Relaxed structures: I41/a CaWO4(001) on I-4 Cu2ZnSnS4(001)

2 cells of CaWO4(001) on 2 of Cu2ZnSnS4(001), with [1-10] along [110]; the film is strained by +3.3% and +3.3% in the plane and −2.6% along its normal. The learned potential PET-MAD placed the film on the substrate, for up to three pairs of terminations. DFT then relaxed up to 6 Å on each side of the interface, with the rest of the substrate held and the rest of the film rigid, and the same atoms of each slab alone.

The interface (14 Ca, 20 Cu, 56 O, 40 S, 10 Sn, 14 W and 10 Zn atoms), relaxed in r2SCAN+rVV10:
164
Lattice="5.3958 5.3958 0 -5.3958 5.3958 0 0 0 60.48" pbc="T T F"
Cu 2.668 2.717 7.5
Zn 0.033 10.752 7.672
S -1.291 3.991 8.06
S 1.276 6.786 8.055
S 1.306 1.464 8.455
S -1.312 9.31 8.451
Sn -2.445 5.202 9.647
Sn 2.458 5.595 9.638
Cu -0.228 2.874 9.672
Cu 0.237 7.917 9.669
S -1.304 1.371 11.043
S 1.247 4.002 11.041
S -1.238 6.794 11.047
S 1.303 9.428 11.04
Zn -2.701 2.701 12.35
Zn 2.698 2.699 12.321
Cu 5.391 5.397 12.333
Cu 0.001 5.392 12.364
S -1.393 4.125 13.64
S 4.003 4.125 13.64
S -4.003 6.666 13.64
S 1.393 6.666 13.64
Sn 0 2.698 15.033
Cu -2.698 5.396 15.033
Cu 2.698 5.396 15.033
Sn 0 8.094 15.033
S -3.968 4.091 16.425
S 1.427 4.091 16.425
S -1.427 6.701 16.425
S 3.968 6.701 16.425
Zn 0 0 17.725
Cu -2.698 2.698 17.725
Cu 2.698 2.698 17.725
Zn 0 5.396 17.725
S 1.305 1.427 19.025
S -1.305 3.968 19.025
S 1.305 6.823 19.025
S -1.305 9.364 19.025
Cu 0 2.698 20.417
Sn -2.698 5.396 20.417
Sn 2.698 5.396 20.417
Cu 0 8.094 20.417
S -1.27 1.393 21.809
S 1.27 4.003 21.809
S -1.27 6.789 21.809
S 1.27 9.399 21.809
Cu 0 0 23.109
Zn -2.698 2.698 23.109
Zn 2.698 2.698 23.109
Cu 0 5.396 23.109
S -1.393 4.125 24.409
S 4.003 4.125 24.409
S -4.003 6.666 24.409
S 1.393 6.666 24.409
Sn 0 2.698 25.801
Cu -2.698 5.396 25.801
Cu 2.698 5.396 25.801
Sn 0 8.094 25.801
S -3.968 4.091 27.194
S 1.427 4.091 27.194
S -1.427 6.701 27.194
S 3.968 6.701 27.194
Cu 2.696 2.697 28.478
Zn -0.001 5.395 28.508
Zn 5.395 5.395 28.493
Cu 2.697 8.092 28.506
S 1.241 1.503 29.773
S -1.315 3.967 29.824
S 1.313 6.822 29.824
S -1.243 9.285 29.773
Sn 2.73 5.307 31.124
Sn -2.734 5.48 31.124
Cu 0.011 2.775 31.298
Cu -0.015 8.011 31.298
S -4.184 4.195 32.566
S 4.179 6.592 32.565
S 1.516 3.918 32.681
S -1.522 6.871 32.68
Cu -0.002 5.395 32.758
Zn 2.693 8.089 33.263
O -1.379 3.548 34.621
O 1.37 7.235 34.62
O 1.001 1.825 34.696
O -1.009 8.959 34.697
Ca 2.727 5.241 35.483
Ca -2.739 5.539 35.482
W -0.145 2.723 35.654
W 0.133 8.056 35.654
O 0.837 4.029 36.449
O -0.85 6.749 36.445
O -0.973 1.379 36.555
O 0.96 9.398 36.56
O -1.812 3.931 37.296
O 3.52 3.939 37.321
O -3.535 6.84 37.32
O 1.797 6.847 37.295
W 2.69 2.691 38.306
Ca -0.008 5.389 38.261
Ca 5.387 5.389 38.279
W 2.69 8.087 38.257
O -1.461 1.869 39.251
O 1.406 3.508 39.256
O -1.42 7.269 39.252
O 1.447 8.908 39.255
O -1.46 4.552 40.039
O 3.936 4.552 40.039
O -3.951 6.224 40.038
O 1.444 6.224 40.038
Ca -0.01 2.691 41.026
W -2.707 5.388 41.026
W 2.689 5.388 41.026
Ca -0.01 8.087 41.026
O -3.549 4.145 42.013
O 1.847 4.145 42.013
O -1.876 6.64 42.008
O 3.52 6.64 42.008
O 0.821 1.242 42.781
O -0.851 4.147 42.777
O 0.821 6.638 42.781
O -0.851 9.543 42.777
Ca 2.687 2.692 43.765
W -0.009 5.388 43.767
W 5.387 5.388 43.767
Ca 2.687 8.088 43.765
O -4.155 4.553 44.751
O 1.24 4.553 44.751
O -1.256 6.223 44.753
O 4.14 6.223 44.753
O 1.238 1.854 45.519
O -1.254 3.526 45.518
O 1.238 7.25 45.519
O -1.253 8.922 45.518
W -0.009 2.69 46.506
Ca -2.708 5.389 46.507
Ca 2.688 5.389 46.507
W -0.009 8.086 46.506
O -0.851 1.447 47.494
O 0.822 3.942 47.489
O -0.851 6.843 47.494
O 0.822 9.338 47.489
O -1.899 3.966 48.294
O 3.497 3.966 48.294
O -3.524 6.815 48.295
O 1.872 6.815 48.295
W 2.689 2.69 49.258
Ca -0.013 5.39 49.302
Ca 5.383 5.39 49.302
W 2.689 8.086 49.258
O -1.445 1.839 50.213
O 1.424 3.54 50.209
O -1.445 7.234 50.213
O 1.425 8.936 50.209
O -1.386 4.471 51.089
O 4.01 4.471 51.089
O -4.036 6.299 51.097
O 1.36 6.299 51.097
Ca -0.01 2.688 51.913
Ca -0.011 8.084 51.913
W -2.712 5.381 51.971
W 2.684 5.38 51.971
O -3.597 4.211 52.946
O 1.799 4.211 52.946
O -1.826 6.541 52.952
O 3.57 6.541 52.952

The strained slab of I41/a CaWO4(001) alone (14 Ca, 56 O and 14 W atoms), relaxed in r2SCAN+rVV10:
84
Lattice="5.3958 5.3958 0 -5.3958 5.3958 0 0 0 32" pbc="T T F"
O 1.134 1.811 6.822
O -1.168 3.562 6.823
O 1.134 7.207 6.822
O -1.168 8.958 6.823
W -0.017 2.686 7.82
W -0.017 8.082 7.82
Ca -2.713 5.381 7.866
Ca 2.682 5.381 7.866
O -0.937 1.364 8.7
O 0.906 4.006 8.7
O -0.937 6.76 8.7
O 0.906 9.402 8.7
O -3.577 6.822 9.549
O 1.818 6.822 9.549
O -1.849 3.942 9.55
O 3.546 3.942 9.55
Ca -0.016 5.381 10.481
Ca 5.38 5.381 10.481
W -2.712 8.078 10.506
W 2.684 8.078 10.506
O -1.449 1.865 11.477
O 1.42 3.497 11.48
O -1.449 7.26 11.477
O 1.42 8.893 11.48
O -1.468 4.542 12.272
O 3.928 4.542 12.272
O -3.959 6.213 12.271
O 1.437 6.213 12.271
Ca -0.018 2.681 13.259
W -2.715 5.377 13.259
W 2.681 5.377 13.259
Ca -0.018 8.076 13.259
O -3.557 4.134 14.247
O 1.839 4.134 14.247
O -1.884 6.63 14.241
O 3.512 6.63 14.241
O 0.814 1.232 15.014
O -0.859 4.137 15.01
O 0.814 6.628 15.014
O -0.859 9.533 15.01
Ca 2.679 2.682 15.998
W -0.017 5.377 16
Ca 2.679 8.078 15.998
W -0.017 10.773 16
O -4.163 4.543 16.985
O 1.233 4.543 16.985
O -1.263 6.212 16.986
O 4.132 6.212 16.986
O 1.23 1.844 17.753
O -1.261 3.515 17.751
O 1.23 7.239 17.753
O -1.261 8.911 17.751
W -0.017 2.679 18.739
Ca -2.716 5.379 18.74
Ca 2.68 5.379 18.74
W -0.017 8.075 18.739
O -0.859 1.436 19.727
O 0.814 3.932 19.722
O -0.859 6.832 19.727
O 0.814 9.327 19.722
O -1.907 3.955 20.527
O 3.489 3.955 20.527
O -3.531 6.805 20.528
O 1.864 6.805 20.528
Ca -0.02 5.379 21.536
Ca 5.375 5.379 21.536
W -2.715 8.075 21.491
W 2.681 8.075 21.491
O -1.453 1.828 22.446
O 1.417 3.53 22.442
O -1.453 7.224 22.446
O 1.417 8.926 22.442
O -1.393 4.461 23.322
O 4.002 4.461 23.322
O -4.044 6.288 23.33
O 1.352 6.288 23.33
Ca -0.018 2.678 24.146
Ca -0.018 8.073 24.146
W -2.72 5.37 24.204
W 2.676 5.37 24.204
O -3.605 4.201 25.179
O 1.791 4.201 25.179
O -1.833 6.53 25.185
O 3.563 6.531 25.185

The interface (14 Ca, 20 Cu, 56 O, 40 S, 10 Sn, 14 W and 10 Zn atoms), relaxed in r2SCAN+rVV10:
164
Lattice="5.3958 5.3958 0 -5.3958 5.3958 0 0 0 60.48" pbc="T T F"
Sn -2.011 4.812 7.181
Cu -0.123 2.827 8.1
S 1.45 4.235 8.299
S 3.944 6.588 8.3
S -4.053 4.078 8.4
S -1.204 6.821 8.382
Zn 2.673 2.724 9.471
Cu 0.039 0.102 9.571
Cu -0.026 5.345 9.633
Zn 2.616 7.963 9.556
S 4.023 4.155 10.916
S -1.45 4.073 10.986
S 1.371 6.588 11.006
S -3.949 6.685 10.971
Sn 0.007 2.693 12.313
Cu 2.738 5.356 12.349
Sn -0.009 8.102 12.297
Cu -2.689 5.389 12.355
S -3.968 4.091 13.747
S 1.427 4.091 13.747
S -1.427 6.701 13.747
S 3.968 6.701 13.747
Zn 0 0 15.047
Cu -2.698 2.698 15.047
Cu 2.698 2.698 15.047
Zn 0 5.396 15.047
S 1.305 1.427 16.347
S -1.305 3.968 16.347
S 1.305 6.823 16.347
S -1.305 9.364 16.347
Cu 0 2.698 17.739
Sn -2.698 5.396 17.739
Sn 2.698 5.396 17.739
Cu 0 8.094 17.739
S -1.27 1.393 19.131
S 1.27 4.003 19.131
S -1.27 6.789 19.131
S 1.27 9.399 19.131
Cu 0 0 20.431
Zn -2.698 2.698 20.431
Zn 2.698 2.698 20.431
Cu 0 5.396 20.431
S -1.393 4.125 21.731
S 4.003 4.125 21.731
S -4.003 6.666 21.731
S 1.393 6.666 21.731
Sn 0 2.698 23.123
Cu -2.698 5.396 23.123
Cu 2.698 5.396 23.123
Sn 0 8.094 23.123
S -3.968 4.091 24.516
S 1.427 4.091 24.516
S -1.427 6.701 24.516
S 3.968 6.701 24.516
Zn 0 0 25.816
Cu -2.698 2.698 25.816
Cu 2.698 2.698 25.816
Zn 0 5.396 25.816
S 1.305 1.427 27.116
S -1.305 3.968 27.116
S 1.305 6.823 27.116
S -1.305 9.364 27.116
Cu 0.012 8.11 28.444
Sn -2.699 5.4 28.474
Sn 2.716 5.393 28.533
Cu 0.001 2.687 28.606
S -1.264 6.805 29.781
S 1.18 9.494 29.806
S -1.301 1.344 30.042
S 1.355 4.009 30.015
Cu 0.172 5.611 31.13
Zn 2.487 8.107 31.106
Zn -2.497 8.095 31.263
Cu 0.01 10.689 31.417
S -1.431 4.236 32.126
S 0.82 7.25 32.54
S 1.393 1.449 32.638
S -0.695 8.802 32.611
Cu -3.039 5.008 33.417
Sn -0.583 2.551 33.663
O 0.833 4.147 34.836
O -4.046 4.11 34.932
O 4.201 5.491 34.852
O -1.433 5.923 34.992
Ca -2.774 7.738 35.797
W -0.221 5.072 35.942
Ca 2.547 7.682 35.931
W 0.035 10.252 35.902
O 0.758 0.945 36.7
O 0.781 6.332 36.774
O -0.893 8.95 36.784
O -1.051 3.766 36.899
O 1.782 3.742 37.575
O -3.681 3.777 37.625
O 3.441 6.233 37.611
O -1.953 6.278 37.638
Ca -0.076 2.274 38.536
W -2.778 5 38.595
W 2.602 4.983 38.582
Ca -0.103 7.69 38.593
O 1.324 5.797 39.544
O -1.535 4.176 39.588
O 3.876 4.17 39.551
O -4.055 5.821 39.551
O 1.36 3.129 40.34
O -1.544 6.853 40.341
O 3.852 6.853 40.341
O 1.36 8.524 40.34
Ca -0.094 4.992 41.329
W -2.791 7.688 41.328
W 2.604 7.688 41.328
Ca -0.094 10.387 41.329
O -1.96 3.545 42.31
O 3.435 3.545 42.31
O -3.633 6.445 42.316
O 1.762 6.445 42.316
O -0.935 1.052 43.079
O 0.737 3.543 43.083
O -0.935 6.448 43.079
O 0.737 8.939 43.083
W -0.093 2.293 44.069
Ca -2.793 4.993 44.068
Ca 2.603 4.993 44.068
W -0.093 7.688 44.069
O 1.156 1.458 45.054
O -1.34 3.127 45.056
O 1.156 6.854 45.054
O -1.34 8.523 45.056
O 1.154 4.155 45.822
O -1.338 5.827 45.821
O 4.058 5.827 45.821
O 1.154 9.551 45.822
W -0.093 4.99 46.809
Ca -2.792 7.69 46.809
Ca 2.603 7.69 46.809
W -0.093 10.386 46.809
O 0.738 0.847 47.791
O -0.935 3.748 47.797
O 0.738 6.243 47.791
O -0.935 9.143 47.797
O -3.608 3.72 48.597
O 1.788 3.72 48.597
O -1.983 6.266 48.596
O 3.412 6.266 48.596
Ca -0.097 2.295 49.605
W -2.791 4.991 49.56
W 2.604 4.991 49.56
Ca -0.097 7.69 49.605
O -1.53 4.139 50.515
O 3.866 4.139 50.515
O -4.056 5.841 50.511
O 1.34 5.841 50.511
O 1.276 3.203 51.399
O -1.47 6.772 51.391
O 3.926 6.772 51.391
O 1.276 8.599 51.399
Ca -0.095 4.989 52.215
Ca -0.095 10.384 52.215
W -2.796 7.681 52.273
W 2.599 7.681 52.273
O -3.681 6.512 53.248
O 1.714 6.512 53.248
O -1.91 3.446 53.254
O -1.91 8.841 53.254
